Relaxed surfaces of Cu2Al2SeS3 (C2)

Miller indices refer to the conventional cell with roughly a = 11.9 Å, b = 5.4 Å, c = 5.4 Å, beta = 116.5°. A slab's termination, or an adsorbate's site, needn't be the most stable one. Unless it was free, the lattice is the bulk crystal's, which may come from another functional.

A (101) slab (8 Al, 8 Cu, 12 S and 4 Se atoms), relaxed in RPBE with the first 16 atoms held:
32
Lattice="5.4723 0 0 0 15.3329 0 0 0 20.0069" pbc="T T F"
S 4.149 9.728 5.508
Se 4.243 13.559 5.608
S 4.071 5.917 5.678
S 4.118 2.182 5.892
Cu 3.104 0.14 6.398
Al 3.324 7.952 6.425
Cu 3.082 11.577 6.374
Al 3.226 4.084 6.645
Cu 5.045 9.884 7.614
Al 5.47 1.922 7.701
Cu 5.315 5.79 7.681
Al 5.322 13.485 7.702
S 1.292 0.081 7.795
S 1.297 3.924 7.817
Se 1.364 7.819 7.794
S 1.292 11.648 7.845
Se 4.095 2.044 9.711
S 4.033 5.929 9.689
S 4.026 9.775 9.712
S 4.027 13.544 9.661
Cu 2.558 4.077 9.837
Al 2.731 7.933 9.808
Al 2.587 11.706 9.804
Cu 2.295 15.314 9.897
Al 0.489 5.769 10.867
Al 0.57 1.9 11.092
Cu 0.36 9.721 11.113
Cu 0.343 13.611 11.135
S 1.38 7.675 11.616
S 1.323 3.932 11.84
Se 1.508 11.63 11.9
S 1.408 0.127 12.004

A (001) slab (6 Al, 6 Cu, 9 S and 3 Se atoms), relaxed in r2SCAN with the first 10 atoms held:
24
Lattice="5.4072 0 0 -2.7036 5.9402 0 0 0 28.0265" pbc="T T F"
Cu 0.005 4.326 11.274
S 4.14 0.117 11.911
Al 2.813 1.864 12.492
S -1.335 3.661 13.055
Al 2.813 5.458 13.618
S 1.436 1.265 14.199
Cu 0.005 2.995 14.837
Se 1.442 4.881 15.476
Cu 2.708 0.827 16.115
S 4.14 2.557 16.753
S 1.438 3.696 7.168
S 4.108 1.306 8.118
Al 0.51 5.252 8.346
Al 2.796 3.013 8.765
S -1.355 4.825 9.492
Cu -0.122 0.617 9.946
Se 1.42 2.431 10.654
Al 2.823 4.3 17.322
S 1.351 0.202 17.863
Al 0.016 1.947 18.56
S 1.329 3.807 18.983
Cu 3.063 0.006 19.269
Cu 2.821 2.623 19.97
Se 4.49 1.291 20.63

A (101) slab (12 Al, 12 Cu, 18 S and 6 Se atoms), relaxed in r2SCAN:
48
Lattice="5.4072 0 0 0 15.1171 0 0 0 23.7546" pbc="T T F"
S 4.15 9.621 6.843
Se 4.191 13.418 6.926
S 4.009 5.864 6.993
S 4.104 2.193 7.271
Al 3.248 7.865 7.66
Cu 3.114 11.435 7.678
Cu 3.122 0.205 7.757
Al 3.203 4.065 8.019
Cu 5.231 5.793 8.946
Cu 5.065 9.765 8.906
Al 5.368 13.392 8.913
Al 0.07 1.971 9.037
S 1.311 11.513 9.048
S 1.329 0.135 9.089
S 1.249 3.976 9.067
Se 1.343 7.781 9.054
Cu 2.688 4.069 10.847
Al 2.743 11.577 10.801
S 4.033 5.964 10.939
S 4.109 13.384 10.872
Cu 2.671 0.069 10.952
Se 4.083 2.09 10.975
Al 2.708 7.83 11.01
S 4.034 9.663 10.969
Al 0.005 5.855 12.744
S 1.33 4.022 12.786
S 1.329 7.721 12.815
Se 1.379 11.595 12.78
Cu 5.374 13.616 12.803
S 1.405 0.301 12.882
Cu 5.392 9.616 12.908
Al 0.04 2.108 12.953
S 4.015 2.172 14.706
Se 4.047 5.904 14.701
S 3.953 9.709 14.688
Al 2.774 11.714 14.718
S 4.032 13.55 14.665
Al 2.664 0.293 14.841
Cu 2.361 3.92 14.849
Cu 2.527 7.892 14.809
Al 0.5 9.62 15.736
Cu 0.418 13.48 15.998
Cu 0.41 2.251 16.076
Al 0.544 5.82 16.094
S 1.4 11.492 16.483
Se 1.487 0.268 16.829
S 1.306 7.821 16.762
S 1.447 4.065 16.912

A (110) slab (6 Al, 6 Cu, 9 S and 3 Se atoms), relaxed in r2SCAN with the first 8 atoms held:
24
Lattice="5.4217 0 0 -2.674 5.9536 0 0 0 27.9459" pbc="T T F"
Se 0 3.11 11.888
Al 1.399 4.937 12.496
S 2.768 0.743 13.088
Al 4.023 2.529 13.723
S 2.711 4.305 14.231
Cu 1.254 0.203 14.79
S -0.094 1.975 15.495
Cu 1.42 3.669 16.058
Se -0.018 0.676 7.068
S 0.038 4.295 8.236
Al 0.959 2.302 8.343
Al 4.051 0.033 8.868
S 2.787 1.868 9.527
Cu -1.38 3.753 9.953
S 2.679 5.474 10.693
Cu 1.415 1.214 11.235
Se -0.016 5.541 16.664
Al 4.066 1.399 17.291
S 2.769 3.185 17.864
Al -1.335 4.936 18.589
S 0.055 0.861 19.011
Cu 1.026 3.01 19.241
Cu 1.251 5.636 19.922
S -0.319 4.309 20.459

A (20-1) slab (6 Al, 6 Cu, 9 S and 3 Se atoms), relaxed in r2SCAN with the first 8 atoms held:
24
Lattice="5.4072 0 0 -2.7036 5.9737 0 0 0 27.815" pbc="T T F"
S 1.436 3.578 11.884
Al 2.813 1.843 12.399
Se 1.442 0 13.02
Al 0.11 4.13 13.64
S 4.14 2.396 14.155
Cu 0.005 0.587 14.923
S 1.369 4.727 15.427
Cu 2.708 2.893 15.931
S 4.149 0.046 7.187
Se 1.37 2.392 8.043
Al 2.394 4.454 8.329
Al 2.81 0.681 8.818
S -1.171 4.831 9.502
Cu 0.138 2.992 10.048
S 4.093 1.26 10.63
Cu 2.691 5.38 11.094
S 1.416 1.125 16.64
Al 0.084 5.374 17.177
Se -1.25 3.49 17.809
Al 0.197 1.677 18.509
S 1.516 5.837 18.903
Cu 2.341 3.703 19.299
Cu 2.704 1.035 19.866
S 1.093 2.281 20.451

A (11-1) slab (6 Al, 6 Cu, 9 S and 3 Se atoms), relaxed in r2SCAN with the first 8 atoms held:
24
Lattice="6.5265 0 0 -2.0652 6.2233 0 0 0 23.8243" pbc="T T F"
Cu 4.79 0.029 10.899
Al 0.531 3.117 11.049
S 0.556 5.388 10.954
S 4.918 2.361 11.061
Cu 1.696 0.042 12.917
S 1.645 2.367 12.874
Al 3.802 3.058 12.916
Se 3.845 5.437 12.926
S 4.857 2.288 6.906
S 0.586 5.51 7.258
Cu 0.1 3.338 7.682
Al 4.532 0.363 7.839
Cu 4.084 2.899 8.945
Se 1.671 2.292 9.136
S 3.859 5.34 9.078
Al -0.545 6.128 9.089
S 4.909 2.282 14.737
S 0.594 5.379 14.831
Al 4.757 0.007 14.877
Cu 0.685 2.896 14.948
Al 1.254 0.389 16.072
Cu 3.513 3.336 16.138
S 3.847 5.53 16.659
Se 1.603 2.397 17.108

A (11-1) slab (6 Al, 6 Cu, 9 S and 3 Se atoms), relaxed in r2SCAN with the first 8 atoms held:
24
Lattice="6.5265 0 0 -2.0652 6.2233 0 0 0 23.8126" pbc="T T F"
Cu 1.696 0.042 10.942
S 1.645 2.367 10.899
Al 3.802 3.058 10.94
Se 3.845 5.437 10.951
S 4.843 2.296 12.808
Cu 0.484 3.16 12.752
Al 4.817 0.025 12.903
S 0.612 5.492 12.914
S 3.849 5.417 6.825
Se 1.562 2.34 7.075
Al 1.103 0.121 7.749
Cu 3.643 3.419 7.723
Cu 2.957 6.188 8.754
S 0.652 5.445 9.028
S 4.954 2.303 9.135
Al 0.549 3.167 9.052
Se 1.702 2.386 14.743
S 3.885 5.444 14.704
Al 1.558 0.012 14.766
Cu 4.131 3.096 14.913
Cu 4.553 0.291 16.114
Al 0.033 3.315 16.113
S 0.497 5.446 16.607
S 4.823 2.336 16.935

A (110) slab (6 Al, 6 Cu, 9 S and 3 Se atoms), relaxed in r2SCAN with the first 10 atoms held:
24
Lattice="5.4217 0 0 -2.674 5.9536 0 0 0 28.033" pbc="T T F"
S 2.711 1.849 11.328
Cu -1.42 3.701 11.888
S 2.654 5.473 12.592
Cu 1.42 1.214 13.156
Se 0 3.11 13.802
Al 1.399 4.937 14.41
S 2.768 0.743 15.002
Al 4.023 2.529 15.638
S 2.711 4.305 16.146
Cu 1.254 0.203 16.705
S 2.374 3.156 7.587
Cu 3.93 1.799 8.023
Cu -1.566 4.264 8.823
Se 0.12 0.568 9
Al 1.471 2.513 9.514
S 0.118 4.22 10.251
Al 4.034 0.096 10.816
S -0.067 1.971 17.385
Cu 1.482 3.603 17.98
Se 0.084 5.537 18.518
Al 4.099 1.487 19.247
Al -1.821 5.127 19.798
S 2.699 3.126 19.869
S -0.05 0.787 20.908

A (100) slab (6 Al, 6 Cu, 9 S and 3 Se atoms), relaxed in r2SCAN with the first 10 atoms held:
24
Lattice="5.4072 0 0 0 5.4217 0 0 0 30.0528" pbc="T T F"
S 1.369 0.037 12.374
Se 4.146 2.748 12.374
Al 0.11 4.147 13.726
Cu 2.708 1.328 13.77
S 1.436 2.842 15.024
S 4.14 5.402 15.029
Cu 0.005 1.494 16.282
Al 2.813 4.097 16.327
Se 1.442 0.074 17.679
S 4.072 2.785 17.679
S 3.74 2.821 6.874
Cu 5.331 3.125 8.271
Al 3.185 1.802 8.644
S 4.144 0.076 9.702
S 1.432 2.691 9.783
Al 0.085 1.312 11.022
Cu 2.736 4.217 10.99
Al 2.816 1.454 19.022
Cu 5.4 4.064 19.105
S 4.18 0.207 20.334
S 1.533 2.816 20.304
Al 5.181 1.933 21.442
Cu 3.304 3.752 21.426
Se 4.466 2.963 23.279

A (001) slab (10 Al, 10 Cu, 15 S and 5 Se atoms), relaxed in r2SCAN with the first 16 atoms held:
40
Lattice="5.4072 0 0 -2.7036 5.9402 0 0 0 37.7091" pbc="T T F"
S 1.436 1.265 14.199
Cu 0.005 2.995 14.837
Se 1.442 4.881 15.476
Cu 2.708 0.827 16.115
S 4.14 2.557 16.753
Al 2.813 4.304 17.333
S 1.369 0.161 17.897
Al 0.11 1.959 18.46
S 1.436 3.706 19.04
Cu 0.005 5.436 19.678
Se 4.146 1.382 20.317
Cu 2.708 3.267 20.957
S -1.267 4.998 21.594
Al 0.11 0.805 22.175
S 1.369 2.602 22.738
Al 0.11 4.399 23.301
S 1.449 3.69 7.172
S 4.123 1.3 8.122
Al 0.523 5.246 8.354
Al 2.809 3.005 8.765
S -1.348 4.821 9.491
Cu -0.117 0.607 9.956
Se 1.433 2.424 10.656
Cu 0.034 4.331 11.251
S 4.139 0.112 11.917
Al 2.818 1.87 12.502
S -1.298 3.655 13.063
Al 2.829 5.447 13.62
S 4.135 0.212 23.891
Cu 2.694 1.912 24.493
Se -1.297 3.805 25.121
Cu 2.689 5.684 25.787
S 1.424 1.445 26.37
Al 0.094 3.185 26.95
S 1.323 5.025 27.511
Al 2.689 0.834 28.195
S 4.01 2.69 28.612
Cu 3.046 4.826 28.902
Cu 0.092 1.511 29.602
Se 1.758 0.18 30.265
